Relaxed point defects in Ti8C2N5 (Immm)

Each is one defect in a periodic cell, named by the atoms that it adds and removes. Nearby atoms may have rearranged, and its site needn't be the most stable one. Unless it was free, the lattice is the bulk crystal's, which may come from another functional.

Cu in place of one Ti atom (C12CuN30Ti47), relaxed in PBEsol:
90
Lattice="5.9654 0 -8.443 -5.9654 0 -8.443 2.9827 8.9725 4.2215" pbc="T T T"
Ti 0.034 0.037 -14.711
N 1.491 1.511 -14.683
C -0.001 0.006 -12.656
Ti -1.458 1.456 -12.663
C -0.004 2.993 -12.656
Ti 1.451 4.53 -12.657
N 2.981 5.984 -12.664
Ti 1.454 1.451 -12.608
Ti -0.024 2.989 -10.562
N 1.493 4.493 -10.555
N 4.468 4.491 -10.556
Ti -0.003 5.983 -10.612
N 1.493 7.485 -10.556
Ti -2.987 0.021 -10.523
Ti 2.997 -0.001 -10.518
N -1.504 1.491 -10.548
N 1.49 1.495 -10.537
Ti 2.986 3 -10.492
Ti 2.984 6.001 -10.531
C 2.994 0.005 -8.443
Cu -4.349 1.383 -8.445
Ti -1.551 1.539 -8.44
Ti 1.532 1.541 -8.442
Ti 4.482 1.574 -8.445
C -2.978 2.994 -8.442
N -0.007 2.986 -8.443
C 2.984 2.997 -8.444
N 5.922 3.037 -8.444
Ti 1.517 4.447 -8.445
Ti -1.516 4.46 -8.441
Ti 4.416 4.467 -8.445
C 2.973 5.992 -8.446
Ti 1.526 7.53 -8.449
Ti 4.44 7.529 -8.439
N 5.965 8.97 -8.434
Ti -2.991 0.017 -6.361
Ti 2.999 0.006 -6.37
Ti -3.013 2.97 -6.399
Ti 2.986 3 -6.396
Ti -2.989 5.974 -6.363
Ti 2.981 5.983 -6.361
Ti 2.973 8.967 -6.383
N -1.503 1.489 -6.338
N 1.489 1.493 -6.349
N 4.486 1.501 -6.338
Ti -0.023 2.991 -6.323
Ti 5.987 2.984 -6.311
N -1.504 4.482 -6.334
N 1.49 4.487 -6.333
N 4.472 4.489 -6.332
N 7.452 4.482 -6.331
Ti 0.001 5.987 -6.279
Ti 5.961 5.975 -6.268
N -1.49 7.49 -6.328
N 1.485 7.479 -6.334
N 4.478 7.481 -6.327
Ti 1.45 1.448 -4.278
N 2.981 0 -4.231
Ti -1.458 1.451 -4.224
C -0.007 2.992 -4.229
Ti -1.463 4.532 -4.226
Ti 1.45 4.521 -4.228
Ti 4.503 4.53 -4.217
C -0.001 5.981 -4.224
N 2.981 5.976 -4.221
C 5.966 5.983 -4.219
Ti 1.472 7.408 -4.219
Ti 4.51 7.431 -4.219
Ti 7.432 7.442 -4.224
Ti -1.442 7.452 -4.224
C 0.035 8.933 -4.221
Ti 0.034 0.03 -2.177
N 1.489 1.507 -2.201
Ti -0.001 5.98 -2.169
N -1.478 1.499 -2.105
Ti 0.023 2.983 -2.133
N 1.484 4.475 -2.109
N 4.465 4.48 -2.107
Ti 2.975 5.957 -2.073
N -1.489 7.491 -2.115
N 1.487 7.473 -2.109
N 4.476 7.481 -2.116
Ti 2.973 8.961 -2.059
Ti 2.954 2.97 -2.042
Ti 1.512 4.397 0.001
C 2.972 5.971 0.002
Ti 1.527 7.518 0.006
Ti 4.442 7.522 -0.005
C 2.982 8.971 -0.008
N 1.494 7.479 2.112

Cu in place of one C atom (C11CuN30Ti48), relaxed in PBEsol:
90
Lattice="5.9654 0 -8.443 -5.9654 0 -8.443 2.9827 8.9725 4.2215" pbc="T T T"
Ti 0.001 0.002 -14.705
Ti -1.587 1.328 -12.665
Ti 1.587 1.328 -12.664
Cu 0 2.991 -12.664
Ti 1.587 4.654 -12.664
Ti -0.001 0.002 -10.624
Ti -0.001 5.98 -10.624
N 1.491 7.477 -10.554
Ti 2.988 0.002 -10.521
N -1.495 1.487 -10.547
N 1.494 1.489 -10.548
Ti 2.969 2.991 -10.513
N 1.494 4.492 -10.548
Ti 2.988 5.98 -10.521
Ti 0 2.991 -10.379
Ti -4.432 1.532 -8.451
Ti 4.432 1.531 -8.452
Ti 4.432 4.451 -8.452
C 2.983 0.008 -8.443
Ti -1.533 1.532 -8.435
Ti 1.534 1.531 -8.434
C -2.983 2.991 -8.443
N 0 2.991 -8.397
C 2.983 2.991 -8.443
Ti -1.533 4.45 -8.435
Ti 1.534 4.451 -8.434
C 2.983 5.974 -8.443
Ti 1.533 7.491 -8.442
Ti 4.432 7.491 -8.444
N -0.021 8.927 -8.444
C 2.983 8.954 -8.443
Ti 5.965 2.991 -6.507
Ti 2.978 0.002 -6.365
Ti -2.996 2.991 -6.374
Ti 2.996 2.991 -6.373
Ti -2.979 5.983 -6.369
Ti 2.978 5.98 -6.365
N -4.47 1.487 -6.339
N -1.491 1.491 -6.333
N 1.49 1.494 -6.333
N 4.472 1.489 -6.338
Ti 0.002 2.991 -6.307
N -1.491 4.49 -6.333
N 1.49 4.488 -6.333
N 4.472 4.492 -6.338
Ti -0.001 5.986 -6.266
Ti 5.966 5.98 -6.262
N -1.491 7.477 -6.332
N 1.486 7.475 -6.335
N 4.474 7.477 -6.332
Ti -0.004 8.971 -6.295
Ti -1.441 1.454 -4.221
Ti 1.441 1.454 -4.222
C 0 2.991 -4.221
Ti -1.441 4.527 -4.221
Ti 1.441 4.527 -4.222
Ti 4.378 4.654 -4.222
N -2.961 6.027 -4.221
C 0 5.989 -4.221
N 2.961 6.027 -4.222
C 5.965 6 -4.221
Ti -1.455 7.433 -4.223
Ti 1.455 7.433 -4.22
Ti 4.516 7.463 -4.22
Ti 7.415 7.463 -4.223
C 0 8.971 -4.221
Ti 0.001 5.986 -2.177
N -1.49 1.494 -2.11
N 1.491 1.491 -2.11
Ti -0.002 2.991 -2.136
Ti 2.996 2.991 -2.069
N -1.49 4.488 -2.11
N 1.491 4.49 -2.11
N 4.47 4.495 -2.104
Ti 2.979 5.983 -2.074
N -1.486 7.475 -2.108
N 1.491 7.477 -2.111
N 4.468 7.479 -2.114
Ti 0.004 8.971 -2.148
Ti 2.982 8.968 -2.045
N 0 2.991 -0.046
Ti 1.533 4.45 -0.008
C 2.983 5.983 0
Ti 1.527 7.521 -0.002
Ti 4.438 7.521 0.002
N 0.021 8.927 0.001
C 2.983 8.965 0
Ti 2.984 8.968 2.045
N 1.495 4.495 2.104
N 1.497 7.479 2.114

Cu in place of one N atom (C12CuN29Ti48), relaxed in PBEsol:
90
Lattice="5.9654 0 -8.443 -5.9654 0 -8.443 2.9827 8.9725 4.2215" pbc="T T T"
N 1.483 1.504 -14.78
Ti 0.006 0.001 -14.702
N -2.98 0.002 -12.664
C -0.017 0.002 -12.664
Ti -1.483 1.452 -12.664
Ti 1.34 1.59 -12.665
C -0.052 3.019 -12.666
Ti 1.454 4.538 -12.667
Ti 0.005 0.001 -10.628
N -1.493 1.496 -10.552
Ti -0.012 2.994 -10.563
N -1.488 4.488 -10.553
N 1.488 4.48 -10.557
Ti -0.001 5.976 -10.61
N 1.49 7.477 -10.555
N 4.466 7.471 -10.558
Ti -2.985 0.002 -10.536
N 1.483 1.501 -10.547
Ti 2.982 2.981 -10.503
Ti 2.969 5.983 -10.546
Ti 2.99 0.002 -10.376
C -2.982 0.002 -8.486
C 2.988 0.002 -8.399
Ti -1.518 1.546 -8.447
Ti 1.523 1.546 -8.437
Ti -4.444 1.554 -8.448
Ti 4.449 1.554 -8.436
C -2.976 2.99 -8.442
N 0.003 2.984 -8.442
C 2.981 2.99 -8.442
Ti -1.516 4.436 -8.439
Ti 1.522 4.436 -8.445
Ti 4.437 4.438 -8.445
C 2.931 5.956 -8.445
Ti 4.322 7.386 -8.443
Ti 1.499 7.524 -8.443
Ti -2.984 0.002 -6.508
Ti -2.977 2.981 -6.381
Ti 2.981 3 -6.388
Ti 0.001 0.001 -6.256
Ti 2.991 0.002 -6.348
N -1.477 1.501 -6.337
N 1.498 1.496 -6.332
N 4.473 1.499 -6.333
Ti 0.017 2.994 -6.322
Ti 5.951 2.992 -6.324
N -4.471 4.488 -6.331
N -1.483 4.48 -6.327
N 1.494 4.488 -6.332
N 4.471 4.496 -6.336
Ti -2.963 5.983 -6.338
Ti 0.007 5.976 -6.274
Ti 2.97 5.981 -6.341
Ti 5.965 5.995 -6.282
N -1.485 7.477 -6.329
N 1.49 7.48 -6.331
N 4.465 7.475 -6.326
Cu -2.98 0.002 -4.22
C 0.023 0.001 -4.219
Ti 1.489 1.452 -4.22
Ti -1.334 1.589 -4.22
C 0.057 3.019 -4.218
Ti -1.449 4.537 -4.217
Ti 1.466 4.54 -4.218
Ti 4.505 4.54 -4.223
N -2.98 5.975 -4.22
C 0.007 5.985 -4.221
N 2.985 5.992 -4.221
C 5.964 5.985 -4.22
Ti -1.461 7.422 -4.226
Ti 1.465 7.43 -4.225
Ti 4.506 7.43 -4.216
Ti 7.432 7.422 -4.215
Ti 0.001 0.001 -2.182
Ti 0.006 5.995 -2.159
N -1.477 1.505 -2.103
N 1.498 1.498 -2.108
Ti 0.019 2.992 -2.117
Ti 2.99 3 -2.053
N -1.489 4.488 -2.109
N 1.5 4.495 -2.105
Ti 3 5.981 -2.1
N 1.505 7.475 -2.114
N 4.481 7.48 -2.111
N 0.003 3.001 0.001
Ti 1.534 4.438 0.005
C 3.039 5.957 0.004
Ti 1.649 7.387 0.002
Ti 4.472 7.524 0.002
N 1.505 7.471 2.118
